Relaxed surfaces of Cd3Zr2 (R-3m)

Miller indices refer to the conventional cell with roughly a = 3.1 Å, c = 38.3 Å. A slab's termination, or an adsorbate's site, needn't be the most stable one. Unless it was free, the lattice is the bulk crystal's, which may come from another functional.

A (0001) slab (3 Cd and 2 Zr atoms), relaxed in PBEsol:
5
Lattice="3.0426 0 0 -1.5213 2.635 0 0 0 25.4592" pbc="T T F"
Cd 0 0 7.495
Zr 1.521 0.878 10.118
Cd 0 1.757 12.73
Zr 0 0 15.341
Cd 1.521 0.878 17.964

A (01-15) slab (18 Cd and 12 Zr atoms), relaxed in PBEsol:
30
Lattice="3.0426 0 0 1.5213 13.7207 0 0 0 27.5011" pbc="T T F"
Cd 1.521 4.629 7.333
Cd 3.043 7.3 7.411
Cd 3.043 12.813 7.457
Zr 3.043 1.859 7.604
Zr 1.521 10.024 7.647
Zr 1.521 1.109 9.957
Cd 3.043 3.865 9.962
Cd 1.521 6.5 9.997
Zr 3.043 9.255 10.003
Cd 1.521 12.03 10.015
Zr 3.043 0.23 12.509
Cd 1.521 2.984 12.485
Cd 3.043 5.656 12.511
Cd 3.043 11.169 12.501
Zr 1.521 8.391 12.553
Zr 3.043 13.146 14.948
Cd 3.043 2.161 14.99
Cd 1.521 4.833 15.017
Zr 3.043 7.587 14.993
Cd 1.521 10.368 15
Cd 1.521 1.317 17.504
Cd 3.043 3.952 17.539
Zr 1.521 6.708 17.544
Cd 3.043 9.507 17.486
Zr 1.521 12.283 17.498
Zr 3.043 5.958 19.897
Zr 3.043 11.514 19.854
Cd 1.521 8.725 20.044
Cd 3.043 0.517 20.09
Cd 1.521 3.188 20.168

A (01-12) slab (18 Cd and 12 Zr atoms), relaxed in PBEsol:
30
Lattice="3.0426 0 0 0 13.1171 0 0 0 30.1372" pbc="T T F"
Cd 0 4.585 7.562
Zr 1.521 1.98 8.172
Cd 0 12.387 8.504
Zr 1.521 9.732 9.155
Cd 0 7.038 9.359
Cd 1.521 4.428 10.177
Zr 0 1.712 10.628
Cd 1.521 12.104 11.169
Zr 0 9.376 11.611
Cd 1.521 6.688 12.123
Cd 0 4.018 12.763
Zr 1.521 1.309 13.309
Cd 0 11.697 13.771
Zr 1.521 8.976 14.287
Cd 0 6.28 14.759
Cd 1.521 3.661 15.378
Zr 0 0.965 15.85
Cd 1.521 11.361 16.367
Zr 0 8.633 16.828
Cd 1.521 5.923 17.374
Cd 0 3.254 18.015
Zr 1.521 0.565 18.527
Cd 0 10.954 18.968
Zr 1.521 8.229 19.509
Cd 0 5.514 19.961
Cd 1.521 2.903 20.778
Zr 0 0.209 20.983
Cd 1.521 10.671 21.633
Zr 0 7.961 21.966
Cd 1.521 5.356 22.576

A (01-18) slab (18 Cd and 12 Zr atoms), relaxed in PBEsol:
30
Lattice="3.0426 0 0 0 14.7765 0 0 0 28.473" pbc="T T F"
Cd 0 6.934 7.52
Zr 1.521 9.513 8.146
Cd 0 12.276 8.384
Zr 1.521 0.181 9.008
Cd 0 2.94 9.064
Cd 1.521 5.501 9.724
Zr 0 8.274 10.319
Cd 1.521 11.035 10.787
Zr 0 13.805 11.2
Cd 1.521 1.746 11.639
Cd 0 4.318 12.089
Zr 1.521 6.98 12.649
Cd 0 9.746 13.08
Zr 1.521 12.488 13.549
Cd 0 0.427 14.013
Cd 1.521 3.072 14.46
Zr 0 5.788 14.924
Cd 1.521 8.53 15.392
Zr 0 11.296 15.824
Cd 1.521 13.958 16.383
Cd 0 1.754 16.834
Zr 1.521 4.471 17.273
Cd 0 7.241 17.686
Zr 1.521 10.002 18.154
Cd 0 12.774 18.749
Cd 1.521 0.559 19.409
Zr 0 3.318 19.465
Cd 1.521 6 20.089
Zr 0 8.763 20.327
Cd 1.521 11.342 20.953
